Relaxed structures from a DFT study of SiH2(NHtBu)2 adsorbed on bare Mo(110)

They can include metastable forms and reference structures, such as a clean host or a free molecule. Learned potentials proposed many of the starting structures, and made any amorphous part.

A slab (C8H22Mo88N2Si), relaxed in r2SCAN+rVV10 with the first 44 atoms held:
121
Lattice="12.9631 0 0 -6.1003 11.8623 0 0 0 31" pbc="T T F"
Mo 6.482 0 5
Mo 9.15 0.539 5
Mo 11.819 1.078 5
Mo 1.525 1.618 5
Mo 4.194 2.157 5
Mo 6.863 2.696 5
Mo 9.532 3.235 5
Mo -0.762 3.774 5
Mo 1.906 4.314 5
Mo 4.575 4.853 5
Mo 7.244 5.392 5
Mo -3.05 5.931 5
Mo -0.381 6.47 5
Mo 2.288 7.01 5
Mo 4.957 7.549 5
Mo 7.625 8.088 5
Mo -2.669 8.627 5
Mo 0 9.166 5
Mo 2.669 9.706 5
Mo 5.338 10.245 5
Mo -4.957 10.784 5
Mo -2.288 11.323 5
Mo 0 0 7.223
Mo 2.669 0.539 7.223
Mo 5.338 1.078 7.223
Mo 8.007 1.618 7.223
Mo 10.676 2.157 7.223
Mo 0.381 2.696 7.223
Mo 3.05 3.235 7.223
Mo 5.719 3.774 7.223
Mo 8.388 4.314 7.223
Mo -1.906 4.853 7.223
Mo 0.763 5.392 7.223
Mo 3.431 5.931 7.223
Mo 6.1 6.47 7.223
Mo 8.769 7.01 7.223
Mo -1.525 7.549 7.223
Mo 1.144 8.088 7.223
Mo 3.813 8.627 7.223
Mo 6.482 9.166 7.223
Mo -3.813 9.706 7.223
Mo -1.144 10.245 7.223
Mo 1.525 10.784 7.223
Mo 4.194 11.323 7.223
Mo -0.737 3.752 9.423
Mo -3.049 5.932 9.435
Mo 7.601 8.111 9.424
Mo 6.483 0.001 9.454
Mo 9.148 0.539 9.462
Mo 11.813 1.073 9.466
Mo 1.53 1.617 9.468
Mo 4.195 2.156 9.459
Mo 6.879 2.703 9.467
Mo 9.534 3.241 9.474
Mo 1.909 4.322 9.461
Mo 4.581 4.848 9.459
Mo 7.252 5.394 9.475
Mo -0.389 6.469 9.476
Mo 2.283 7.013 9.459
Mo 4.954 7.539 9.462
Mo -2.671 8.621 9.475
Mo -0.016 9.157 9.467
Mo 2.667 9.705 9.459
Mo 5.332 10.246 9.468
Mo -4.949 10.789 9.466
Mo -2.285 11.323 9.462
Mo 0 -0.001 11.608
Mo 2.672 0.541 11.605
Mo 5.333 1.082 11.592
Mo 8.009 1.611 11.616
Mo 10.678 2.122 11.591
Mo 0.394 2.684 11.566
Mo 3.06 3.235 11.603
Mo 5.713 3.779 11.6
Mo -1.882 4.826 11.568
Mo 0.8 5.399 11.598
Mo 3.431 5.931 11.609
Mo 6.062 6.463 11.597
Mo 8.746 7.036 11.568
Mo 1.147 8.082 11.602
Mo 3.804 8.627 11.602
Mo 6.471 9.178 11.565
Mo -3.809 9.739 11.6
Mo -1.145 10.25 11.607
Mo 1.529 10.778 11.591
Mo 4.193 11.32 11.605
Mo 8.341 4.259 11.737
Mo -1.478 7.606 11.75
H -1.838 4.766 13.384
H 8.687 7.086 13.385
Si 9.905 5.925 13.475
H 8.446 1.991 14.108
N 8.72 4.773 14.173
N -1.869 7.072 14.177
H -1.159 9.766 14.229
H 7.823 5.242 14.285
H -0.981 6.589 14.303
H -3.6 9.208 14.376
H 10.709 2.878 14.599
H 6.977 2.794 14.714
C 8.008 2.531 14.961
H 0.061 8.726 14.977
C -0.936 9.154 15.111
C 8.844 3.767 15.28
C -1.992 8.068 15.289
C -3.375 8.699 15.32
C 10.295 3.358 15.49
H 8.802 7.961 15.501
H -2.036 4.214 15.74
H 8.003 1.843 15.81
H -0.92 9.815 15.981
H -3.414 9.443 16.117
H 10.351 2.643 16.313
H 7.233 4.677 16.416
C 8.287 4.419 16.549
H -0.716 6.904 16.608
C -1.724 7.328 16.603
H -2.437 6.515 16.744
H 8.834 5.331 16.794
H 8.363 3.735 17.396
H -1.809 8.009 17.452

A slab (C8H22Mo88N2Si), relaxed in r2SCAN+rVV10 with the first 44 atoms held:
121
Lattice="12.9631 0 0 -6.1003 11.8623 0 0 0 31" pbc="T T F"
Mo 6.482 0 5
Mo 9.15 0.539 5
Mo 11.819 1.078 5
Mo 1.525 1.618 5
Mo 4.194 2.157 5
Mo 6.863 2.696 5
Mo 9.532 3.235 5
Mo -0.762 3.774 5
Mo 1.906 4.314 5
Mo 4.575 4.853 5
Mo 7.244 5.392 5
Mo -3.05 5.931 5
Mo -0.381 6.47 5
Mo 2.288 7.01 5
Mo 4.957 7.549 5
Mo 7.625 8.088 5
Mo -2.669 8.627 5
Mo 0 9.166 5
Mo 2.669 9.706 5
Mo 5.338 10.245 5
Mo -4.957 10.784 5
Mo -2.288 11.323 5
Mo 0 0 7.223
Mo 2.669 0.539 7.223
Mo 5.338 1.078 7.223
Mo 8.007 1.618 7.223
Mo 10.676 2.157 7.223
Mo 0.381 2.696 7.223
Mo 3.05 3.235 7.223
Mo 5.719 3.774 7.223
Mo 8.388 4.314 7.223
Mo -1.906 4.853 7.223
Mo 0.763 5.392 7.223
Mo 3.431 5.931 7.223
Mo 6.1 6.47 7.223
Mo 8.769 7.01 7.223
Mo -1.525 7.549 7.223
Mo 1.144 8.088 7.223
Mo 3.813 8.627 7.223
Mo 6.482 9.166 7.223
Mo -3.813 9.706 7.223
Mo -1.144 10.245 7.223
Mo 1.525 10.784 7.223
Mo 4.194 11.323 7.223
Mo 6.888 2.674 9.423
Mo 4.575 4.853 9.435
Mo 2.263 7.033 9.424
Mo 9.156 0.538 9.468
Mo 11.82 1.078 9.459
Mo 1.54 1.625 9.467
Mo 4.196 2.163 9.474
Mo 9.534 3.244 9.461
Mo -0.757 3.77 9.459
Mo 1.914 4.316 9.475
Mo 7.236 5.39 9.476
Mo 9.908 5.935 9.459
Mo -0.384 6.462 9.462
Mo 4.954 7.542 9.475
Mo 7.609 8.079 9.467
Mo -2.671 8.627 9.459
Mo -0.006 9.168 9.468
Mo 2.676 9.711 9.466
Mo 5.34 10.245 9.462
Mo -4.957 10.784 9.454
Mo -2.291 11.323 9.463
Mo 0.374 11.857 9.466
Mo 12.958 0.004 11.591
Mo 2.67 0.533 11.613
Mo 5.338 1.044 11.594
Mo 8.018 1.606 11.565
Mo 10.684 2.156 11.602
Mo 0.375 2.701 11.6
Mo 5.743 3.747 11.569
Mo 8.425 4.321 11.598
Mo -1.907 4.853 11.609
Mo 0.724 5.385 11.597
Mo 3.408 5.958 11.568
Mo 8.772 7.004 11.602
Mo -1.535 7.549 11.602
Mo 1.133 8.1 11.565
Mo 3.814 8.661 11.598
Mo 6.479 9.171 11.609
Mo -3.809 9.7 11.591
Mo -1.146 10.242 11.605
Mo 1.525 10.784 11.609
Mo 4.196 11.325 11.605
Mo 3.001 3.18 11.739
Mo 6.147 6.527 11.749
H 5.781 3.678 13.384
H 3.352 6.009 13.383
Si 4.567 4.845 13.475
H 2.961 0.932 14.141
N 3.373 3.698 14.168
N 5.754 5.987 14.183
H 6.328 8.716 14.22
H 2.48 4.177 14.278
H 6.646 5.507 14.3
H 5.281 1.724 14.542
H 3.933 8.046 14.468
H 1.556 1.82 14.767
H 7.633 7.74 14.917
C 2.576 1.505 14.997
C 6.621 8.114 15.09
C 3.483 2.699 15.28
C 5.63 6.974 15.303
C 4.917 2.219 15.447
C 4.219 7.535 15.393
H 3.478 6.755 15.59
H 5.598 3.041 15.681
H 2.552 0.831 15.856
H 6.634 8.774 15.96
H 4.172 8.262 16.205
H 4.962 1.497 16.265
H 1.955 3.694 16.457
C 2.999 3.388 16.559
H 7.017 5.872 16.561
C 5.989 6.242 16.6
H 3.595 4.277 16.775
H 5.326 5.392 16.763
H 3.072 2.711 17.412
H 5.904 6.913 17.456

A slab (C8H22Mo88N2Si), relaxed in r2SCAN+rVV10 with the first 44 atoms held:
121
Lattice="12.9631 0 0 -6.1003 11.8623 0 0 0 31" pbc="T T F"
Mo 6.482 0 5
Mo 9.15 0.539 5
Mo 11.819 1.078 5
Mo 1.525 1.618 5
Mo 4.194 2.157 5
Mo 6.863 2.696 5
Mo 9.532 3.235 5
Mo -0.762 3.774 5
Mo 1.906 4.314 5
Mo 4.575 4.853 5
Mo 7.244 5.392 5
Mo -3.05 5.931 5
Mo -0.381 6.47 5
Mo 2.288 7.01 5
Mo 4.957 7.549 5
Mo 7.625 8.088 5
Mo -2.669 8.627 5
Mo 0 9.166 5
Mo 2.669 9.706 5
Mo 5.338 10.245 5
Mo -4.957 10.784 5
Mo -2.288 11.323 5
Mo 0 0 7.223
Mo 2.669 0.539 7.223
Mo 5.338 1.078 7.223
Mo 8.007 1.618 7.223
Mo 10.676 2.157 7.223
Mo 0.381 2.696 7.223
Mo 3.05 3.235 7.223
Mo 5.719 3.774 7.223
Mo 8.388 4.314 7.223
Mo -1.906 4.853 7.223
Mo 0.763 5.392 7.223
Mo 3.431 5.931 7.223
Mo 6.1 6.47 7.223
Mo 8.769 7.01 7.223
Mo -1.525 7.549 7.223
Mo 1.144 8.088 7.223
Mo 3.813 8.627 7.223
Mo 6.482 9.166 7.223
Mo -3.813 9.706 7.223
Mo -1.144 10.245 7.223
Mo 1.525 10.784 7.223
Mo 4.194 11.323 7.223
Mo 4.194 2.157 9.446
Mo -3.028 5.908 9.428
Mo 7.625 8.088 9.436
Mo 5.316 10.268 9.428
Mo 9.145 0.539 9.468
Mo 11.823 1.084 9.467
Mo 1.527 1.618 9.46
Mo 6.862 2.695 9.46
Mo 9.528 3.229 9.467
Mo -0.757 3.774 9.468
Mo 1.908 4.315 9.456
Mo 4.589 4.862 9.465
Mo 7.25 5.399 9.479
Mo -0.378 6.481 9.461
Mo 2.292 7.006 9.46
Mo 4.966 7.549 9.474
Mo -2.678 8.627 9.474
Mo -0.004 9.17 9.46
Mo 2.666 9.695 9.461
Mo -4.963 10.777 9.48
Mo -2.301 11.314 9.465
Mo 0.38 11.861 9.456
Mo 0.012 0.026 11.622
Mo 2.677 0.553 11.588
Mo 5.342 1.076 11.598
Mo 8.002 1.608 11.593
Mo 10.676 2.157 11.611
Mo 0.387 2.705 11.593
Mo 3.046 3.237 11.598
Mo 5.711 3.76 11.588
Mo 8.377 4.288 11.622
Mo -1.891 4.842 11.559
Mo 0.772 5.393 11.607
Mo 3.428 5.933 11.601
Mo 8.804 6.999 11.567
Mo -1.487 7.558 11.603
Mo 1.144 8.088 11.606
Mo 3.775 8.617 11.604
Mo 6.446 9.176 11.568
Mo -1.14 10.243 11.601
Mo 1.516 10.782 11.607
Mo 4.179 11.334 11.559
Mo 6.057 6.405 11.745
Mo -3.769 9.77 11.744
H 8.914 7.007 13.393
H 6.335 9.168 13.393
Si 7.624 8.087 13.474
H 0.793 0.021 13.863
H 7.61 4.301 13.868
N 6.51 6.862 14.174
N -4.224 9.312 14.173
H 5.172 4.513 14.338
H -2.873 11.651 14.344
H 5.617 7.301 14.394
H -3.331 8.874 14.392
H 8.819 5.343 14.687
H 6.437 10.843 14.671
C 7.863 4.834 14.803
C -5.569 11.348 14.795
C 6.725 5.773 15.186
C -4.439 10.402 15.184
C 5.426 4.979 15.295
C -3.135 11.187 15.3
H 0.421 0.254 15.563
H 7.971 4.064 15.57
H 4.591 5.626 15.579
H -2.306 10.533 15.587
H 5.524 4.194 16.047
H 2.87 0.11 16.051
C 7.05 6.406 16.54
H 7.993 6.952 16.493
H 7.242 9.23 16.483
C -4.776 9.772 16.536
H 6.261 7.098 16.846
H -3.992 9.078 16.848
H 7.141 5.634 17.306
H -4.869 10.545 17.301

A slab (C8H22Mo88N2Si), relaxed in r2SCAN+rVV10 with the first 44 atoms held:
121
Lattice="12.9631 0 0 -6.1003 11.8623 0 0 0 31" pbc="T T F"
Mo 6.482 0 5
Mo 9.15 0.539 5
Mo 11.819 1.078 5
Mo 1.525 1.618 5
Mo 4.194 2.157 5
Mo 6.863 2.696 5
Mo 9.532 3.235 5
Mo -0.762 3.774 5
Mo 1.906 4.314 5
Mo 4.575 4.853 5
Mo 7.244 5.392 5
Mo -3.05 5.931 5
Mo -0.381 6.47 5
Mo 2.288 7.01 5
Mo 4.957 7.549 5
Mo 7.625 8.088 5
Mo -2.669 8.627 5
Mo 0 9.166 5
Mo 2.669 9.706 5
Mo 5.338 10.245 5
Mo -4.957 10.784 5
Mo -2.288 11.323 5
Mo 0 0 7.223
Mo 2.669 0.539 7.223
Mo 5.338 1.078 7.223
Mo 8.007 1.618 7.223
Mo 10.676 2.157 7.223
Mo 0.381 2.696 7.223
Mo 3.05 3.235 7.223
Mo 5.719 3.774 7.223
Mo 8.388 4.314 7.223
Mo -1.906 4.853 7.223
Mo 0.763 5.392 7.223
Mo 3.431 5.931 7.223
Mo 6.1 6.47 7.223
Mo 8.769 7.01 7.223
Mo -1.525 7.549 7.223
Mo 1.144 8.088 7.223
Mo 3.813 8.627 7.223
Mo 6.482 9.166 7.223
Mo -3.813 9.706 7.223
Mo -1.144 10.245 7.223
Mo 1.525 10.784 7.223
Mo 4.194 11.323 7.223
Mo 9.557 3.228 9.436
Mo 9.144 0.539 9.472
Mo 11.832 1.079 9.453
Mo 1.525 1.616 9.455
Mo 4.2 2.158 9.462
Mo 6.881 2.689 9.46
Mo -0.757 3.78 9.454
Mo 1.911 4.311 9.46
Mo 4.581 4.865 9.468
Mo 7.233 5.39 9.468
Mo 9.908 5.931 9.468
Mo -0.383 6.47 9.455
Mo 2.289 7.004 9.462
Mo 4.953 7.554 9.456
Mo 7.614 8.082 9.469
Mo -2.673 8.628 9.456
Mo 0 9.159 9.461
Mo 2.668 9.705 9.464
Mo 5.337 10.255 9.459
Mo -4.954 10.784 9.456
Mo -2.292 11.32 9.454
Mo 0.375 11.854 9.456
Mo -0.005 0.01 11.595
Mo 2.656 0.532 11.599
Mo 5.315 1.042 11.6
Mo 7.979 1.592 11.609
Mo 10.693 2.183 11.591
Mo 0.383 2.71 11.602
Mo 3.022 3.207 11.606
Mo -1.875 4.896 11.606
Mo 0.755 5.393 11.6
Mo 3.414 5.921 11.607
Mo 8.801 7.014 11.605
Mo -1.519 7.559 11.609
Mo 1.13 8.093 11.595
Mo 3.806 8.644 11.571
Mo 6.494 9.2 11.587
Mo -3.814 9.697 11.608
Mo -1.148 10.247 11.603
Mo 1.514 10.774 11.599
Mo 4.185 11.335 11.585
Mo 5.657 3.732 11.656
Mo 8.414 4.334 11.661
Mo 6.113 6.499 11.679
H 9.121 2.781 12.649
H 5.5 3.833 13.49
Si 6.94 4.662 13.694
H 3.493 6.537 13.764
H 4.851 8.598 13.9
H 7.664 1.583 14.045
N 6.304 6.337 14.015
H 7.097 6.966 14.142
H 4 5.021 14.607
C 3.921 6.104 14.694
H 6.135 1.742 14.929
H 9.742 2.777 14.854
C 5.118 8.284 14.921
C 7.216 1.644 15.046
C 5.253 6.768 15.008
H 6.057 8.785 15.174
N 7.383 4.091 15.262
H 7.434 0.696 15.541
H 3.187 6.341 15.466
H 4.341 8.646 15.597
C 7.807 2.803 15.837
C 9.335 2.704 15.863
H 7.679 4.848 15.867
H 9.658 1.755 16.299
C 5.665 6.412 16.442
H 9.76 3.516 16.459
H 5.657 5.336 16.603
H 6.665 6.799 16.663
H 4.971 6.875 17.146
C 7.265 2.745 17.269
H 6.174 2.772 17.268
H 7.592 1.83 17.767
H 7.631 3.594 17.853

A slab (C8H22Mo88N2Si), relaxed in r2SCAN+rVV10 with the first 44 atoms held:
121
Lattice="12.9631 0 0 -6.1003 11.8623 0 0 0 31" pbc="T T F"
Mo 6.482 0 5
Mo 9.15 0.539 5
Mo 11.819 1.078 5
Mo 1.525 1.618 5
Mo 4.194 2.157 5
Mo 6.863 2.696 5
Mo 9.532 3.235 5
Mo -0.762 3.774 5
Mo 1.906 4.314 5
Mo 4.575 4.853 5
Mo 7.244 5.392 5
Mo -3.05 5.931 5
Mo -0.381 6.47 5
Mo 2.288 7.01 5
Mo 4.957 7.549 5
Mo 7.625 8.088 5
Mo -2.669 8.627 5
Mo 0 9.166 5
Mo 2.669 9.706 5
Mo 5.338 10.245 5
Mo -4.957 10.784 5
Mo -2.288 11.323 5
Mo 0 0 7.223
Mo 2.669 0.539 7.223
Mo 5.338 1.078 7.223
Mo 8.007 1.618 7.223
Mo 10.676 2.157 7.223
Mo 0.381 2.696 7.223
Mo 3.05 3.235 7.223
Mo 5.719 3.774 7.223
Mo 8.388 4.314 7.223
Mo -1.906 4.853 7.223
Mo 0.763 5.392 7.223
Mo 3.431 5.931 7.223
Mo 6.1 6.47 7.223
Mo 8.769 7.01 7.223
Mo -1.525 7.549 7.223
Mo 1.144 8.088 7.223
Mo 3.813 8.627 7.223
Mo 6.482 9.166 7.223
Mo -3.813 9.706 7.223
Mo -1.144 10.245 7.223
Mo 1.525 10.784 7.223
Mo 4.194 11.323 7.223
Mo 6.891 2.664 9.416
Mo 4.578 4.844 9.442
Mo 2.263 7.032 9.424
Mo -4.959 10.786 9.448
Mo 9.163 0.527 9.461
Mo 11.818 1.081 9.456
Mo 1.539 1.629 9.468
Mo 4.198 2.159 9.478
Mo 9.535 3.245 9.462
Mo -0.758 3.774 9.459
Mo 1.916 4.314 9.471
Mo 7.241 5.392 9.478
Mo -3.053 5.937 9.456
Mo -0.385 6.462 9.457
Mo 4.95 7.54 9.477
Mo 7.612 8.077 9.467
Mo -2.672 8.627 9.455
Mo -0.007 9.166 9.468
Mo 2.671 9.712 9.466
Mo 5.34 10.241 9.462
Mo -2.289 11.322 9.46
Mo 0.377 11.855 9.465
Mo 12.956 0.003 11.596
Mo 2.65 0.517 11.592
Mo 5.303 1.049 11.629
Mo 7.995 1.608 11.575
Mo 10.688 2.167 11.599
Mo 0.385 2.705 11.597
Mo 5.746 3.749 11.583
Mo 8.427 4.336 11.615
Mo -1.9 4.855 11.604
Mo 0.73 5.383 11.604
Mo 3.39 5.941 11.555
Mo 8.774 7.01 11.602
Mo -1.536 7.548 11.605
Mo 1.126 8.1 11.558
Mo 3.826 8.654 11.614
Mo 6.486 9.178 11.591
Mo -3.814 9.704 11.602
Mo -1.158 10.23 11.594
Mo 1.519 10.789 11.611
Mo 4.189 11.334 11.589
Mo 6.136 6.511 11.745
Mo 3.025 3.179 11.762
H 7.292 3.173 12.68
H 3.327 5.92 13.388
Si 4.587 4.833 13.46
H 4.675 1.078 13.865
H 4.551 8.555 13.936
N 3.443 3.623 14.175
N 5.707 6.037 14.195
H 2.24 1.193 14.266
H 7.017 8.401 14.333
H 2.566 4.067 14.448
H 6.607 5.593 14.371
H 5.8 2.292 14.564
C 4.915 1.684 14.759
H 3.4 7.505 14.812
C 4.351 8.031 14.887
C 2.466 1.643 15.239
C 3.708 2.523 15.157
C 5.516 7.111 15.228
C 6.807 7.922 15.295
H 1.589 2.224 15.54
H 7.662 7.284 15.537
H 5.146 0.969 15.551
H 4.261 8.803 15.653
H 2.615 0.839 15.963
H 6.729 8.699 16.057
C 3.98 3.139 16.532
H 4.907 3.713 16.519
H 4.306 5.921 16.579
C 5.25 6.467 16.589
H 3.163 3.8 16.829
H 6.053 5.775 16.857
H 4.074 2.355 17.286
H 5.191 7.233 17.365

A slab (C8H22Mo88N2Si), relaxed in r2SCAN+rVV10 with the first 44 atoms held:
121
Lattice="12.9631 0 0 -6.1003 11.8623 0 0 0 31" pbc="T T F"
Mo 6.482 0 5
Mo 9.15 0.539 5
Mo 11.819 1.078 5
Mo 1.525 1.618 5
Mo 4.194 2.157 5
Mo 6.863 2.696 5
Mo 9.532 3.235 5
Mo -0.762 3.774 5
Mo 1.906 4.314 5
Mo 4.575 4.853 5
Mo 7.244 5.392 5
Mo -3.05 5.931 5
Mo -0.381 6.47 5
Mo 2.288 7.01 5
Mo 4.957 7.549 5
Mo 7.625 8.088 5
Mo -2.669 8.627 5
Mo 0 9.166 5
Mo 2.669 9.706 5
Mo 5.338 10.245 5
Mo -4.957 10.784 5
Mo -2.288 11.323 5
Mo 0 0 7.223
Mo 2.669 0.539 7.223
Mo 5.338 1.078 7.223
Mo 8.007 1.618 7.223
Mo 10.676 2.157 7.223
Mo 0.381 2.696 7.223
Mo 3.05 3.235 7.223
Mo 5.719 3.774 7.223
Mo 8.388 4.314 7.223
Mo -1.906 4.853 7.223
Mo 0.763 5.392 7.223
Mo 3.431 5.931 7.223
Mo 6.1 6.47 7.223
Mo 8.769 7.01 7.223
Mo -1.525 7.549 7.223
Mo 1.144 8.088 7.223
Mo 3.813 8.627 7.223
Mo 6.482 9.166 7.223
Mo -3.813 9.706 7.223
Mo -1.144 10.245 7.223
Mo 1.525 10.784 7.223
Mo 4.194 11.323 7.223
Mo 4.189 2.151 9.448
Mo -3.024 5.908 9.428
Mo 7.623 8.097 9.448
Mo 5.305 10.273 9.41
Mo 9.134 0.55 9.462
Mo 11.823 1.083 9.463
Mo 1.527 1.619 9.464
Mo 6.855 2.699 9.465
Mo 9.533 3.23 9.458
Mo -0.756 3.772 9.467
Mo 1.909 4.314 9.459
Mo 4.59 4.861 9.474
Mo 7.251 5.403 9.482
Mo -0.378 6.478 9.46
Mo 2.296 7.008 9.461
Mo 4.963 7.553 9.473
Mo -2.676 8.626 9.469
Mo -0.003 9.171 9.46
Mo 2.669 9.7 9.456
Mo -4.958 10.788 9.467
Mo -2.304 11.314 9.468
Mo 0.378 11.861 9.454
Mo 6.458 9.201 11.544
Mo -0.007 0.012 11.604
Mo 2.67 0.556 11.615
Mo 5.343 1.076 11.595
Mo 7.998 1.607 11.592
Mo 10.673 2.163 11.602
Mo 0.378 2.698 11.599
Mo 3.051 3.243 11.597
Mo 5.701 3.748 11.6
Mo 8.409 4.291 11.617
Mo -1.901 4.843 11.568
Mo 0.771 5.386 11.603
Mo 3.428 5.935 11.6
Mo 8.825 7.007 11.571
Mo -1.48 7.565 11.602
Mo 1.147 8.09 11.599
Mo 3.811 8.627 11.607
Mo -1.138 10.238 11.598
Mo 1.517 10.775 11.604
Mo 4.192 11.31 11.562
Mo 6.051 6.474 11.787
Mo -3.781 9.764 11.754
H 6.818 4.853 12.676
H 8.806 6.989 13.405
Si 7.644 8.183 13.463
H 2.278 0.276 14.022
N -4.085 9.325 14.138
N 6.426 7.162 14.276
H 5.544 7.67 14.3
H -3.209 8.835 14.318
H 6.878 11.197 14.383
H 5.606 4.51 14.537
H 8.092 5.026 14.705
H -2.366 11.329 14.664
C -3.4 11.598 14.886
H 4.422 5.649 15.18
C -4.25 10.371 15.201
C 7.253 10.781 15.324
C 5.401 5.196 15.359
C 6.484 6.267 15.476
C 7.857 5.62 15.59
H 6.613 9.934 15.587
H 2.689 0.436 15.725
H 8.645 6.367 15.719
H -5.815 11.545 16.096
H 5.348 4.618 16.285
H -2.678 9.54 16.444
H 7.875 4.957 16.457
C -3.746 9.764 16.514
H 5.2 7.572 16.644
C 6.192 7.118 16.715
H -4.273 8.839 16.748
H 6.925 7.916 16.828
H -3.891 10.462 17.341
H 6.217 6.5 17.615

A slab (C8H22Mo88N2Si), relaxed in rev-vdW-DF2 with the first 44 atoms held:
121
Lattice="12.98 0 0 -6.1082 11.8777 0 0 0 31.0403" pbc="T T F"
Mo 6.49 0 5.006
Mo 9.162 0.54 5.006
Mo 11.834 1.079 5.006
Mo 1.527 1.62 5.006
Mo 4.199 2.16 5.006
Mo 6.872 2.7 5.006
Mo 9.544 3.239 5.006
Mo -0.763 3.779 5.006
Mo 1.909 4.32 5.006
Mo 4.581 4.859 5.006
Mo 7.253 5.399 5.006
Mo -3.054 5.939 5.006
Mo -0.382 6.478 5.006
Mo 2.291 7.019 5.006
Mo 4.963 7.559 5.006
Mo 7.635 8.098 5.006
Mo -2.673 8.638 5.006
Mo 0 9.178 5.006
Mo 2.673 9.719 5.006
Mo 5.345 10.258 5.006
Mo -4.963 10.798 5.006
Mo -2.291 11.338 5.006
Mo 0 0 7.232
Mo 2.672 0.54 7.232
Mo 5.345 1.079 7.232
Mo 8.017 1.62 7.232
Mo 10.69 2.16 7.232
Mo 0.381 2.7 7.232
Mo 3.054 3.239 7.232
Mo 5.726 3.779 7.232
Mo 8.399 4.32 7.232
Mo -1.909 4.859 7.232
Mo 0.764 5.399 7.232
Mo 3.435 5.939 7.232
Mo 6.108 6.478 7.232
Mo 8.78 7.019 7.232
Mo -1.527 7.559 7.232
Mo 1.145 8.098 7.232
Mo 3.818 8.638 7.232
Mo 6.49 9.178 7.232
Mo -3.818 9.719 7.232
Mo -1.146 10.258 7.232
Mo 1.527 10.798 7.232
Mo 4.199 11.338 7.232
Mo -3.031 5.917 9.436
Mo 7.635 8.098 9.448
Mo 5.322 10.28 9.436
Mo 6.488 0 9.466
Mo 9.157 0.54 9.478
Mo 11.84 1.085 9.479
Mo 1.529 1.62 9.469
Mo 4.199 2.159 9.457
Mo 6.869 2.699 9.469
Mo 9.539 3.234 9.479
Mo -0.758 3.779 9.478
Mo 1.911 4.319 9.466
Mo 4.596 4.87 9.477
Mo 7.26 5.409 9.491
Mo -0.379 6.489 9.472
Mo 2.295 7.016 9.471
Mo 4.975 7.56 9.488
Mo -2.684 8.637 9.488
Mo -0.004 9.181 9.471
Mo 2.669 9.708 9.472
Mo -4.969 10.788 9.491
Mo -2.305 11.327 9.477
Mo 0.007 0.028 11.623
Mo 2.677 0.553 11.602
Mo 5.349 1.077 11.608
Mo 8.013 1.612 11.609
Mo 10.689 2.16 11.623
Mo 0.386 2.708 11.609
Mo 3.05 3.243 11.608
Mo 5.722 3.766 11.603
Mo 8.392 4.291 11.622
Mo -1.895 4.849 11.575
Mo 0.772 5.401 11.617
Mo 3.432 5.941 11.615
Mo 8.813 7.004 11.583
Mo -1.49 7.565 11.613
Mo 1.145 8.099 11.621
Mo 3.78 8.632 11.613
Mo 6.457 9.194 11.583
Mo -1.142 10.256 11.615
Mo 1.519 10.796 11.617
Mo 4.186 11.348 11.575
Mo 6.058 6.411 11.761
Mo -3.767 9.786 11.761
H 8.907 6.985 13.421
H 6.361 9.214 13.421
Si 7.634 8.099 13.5
H -5.371 11.839 13.945
H 7.678 4.37 13.951
N 6.48 6.886 14.193
N -4.192 9.314 14.192
H 5.173 4.497 14.288
H -2.869 11.692 14.3
H 5.584 7.352 14.388
H -3.296 8.847 14.389
C 7.837 4.891 14.92
H 8.793 5.431 14.882
H 6.479 10.783 14.866
C -5.542 11.316 14.912
C 6.651 5.803 15.227
C -4.364 10.396 15.226
C 5.361 4.98 15.262
C -3.069 11.21 15.273
H 4.488 5.616 15.487
H -2.202 10.569 15.506
H 0.494 0.221 15.681
H 7.909 4.108 15.689
H 2.972 0.117 16.041
H 5.427 4.197 16.031
C 6.872 6.454 16.6
H 7.829 6.992 16.626
H 7.419 9.212 16.614
C -4.601 9.745 16.597
H 6.061 7.161 16.836
H -3.796 9.033 16.839
H 6.893 5.685 17.387
H -4.624 10.513 17.384
